Relaxed crystal structures

Be4B6O12Te (I-43m), relaxed in r2SCAN:
{"group": "I-43m", "cell": {"a": 7.298}, "sites": [["Be", "8c", 0.1906, 0.1906, 0.1906], ["B", "12d", 0.25, 0.5, 0], ["O", "24g", 0.1407, 0.1407, 0.4051], ["Te", "2a", 0, 0, 0]]}

ZnBe3TeO7 (R3m), relaxed in r2SCAN:
{"group": "R3m", "cell": {"a": 5.567, "c": 13.572}, "sites": [["Te", "3a", 0, 0, 0], ["Zn", "3a", 0, 0, 0.3773], ["Be", "9b", 0.1604, -0.1604, 0.209], ["O", "3a", 0, 0, 0.2404], ["O", "9b", 0.1533, -0.1533, 0.0896], ["O", "9b", -0.1683, 0.1683, -0.0821]]}

Cd4B6O12Te (I-43m), relaxed in r2SCAN:
{"group": "I-43m", "cell": {"a": 8.061}, "sites": [["Cd", "8c", 0.1918, 0.1918, 0.1918], ["B", "12d", 0.25, 0.5, 0], ["O", "24g", 0.1494, 0.1494, 0.4589], ["Te", "2a", 0, 0, 0]]}

Y6TeO12 (R-3), relaxed in r2SCAN:
{"group": "R-3", "cell": {"a": 9.784, "c": 9.334}, "sites": [["Te", "3a", 0, 0, 0], ["Y", "18f", 0.1217, 0.4135, 0.0225], ["O", "18f", 0.1849, 0.0408, 0.1112], ["O", "18f", 0.141, 0.4426, 0.2656]]}
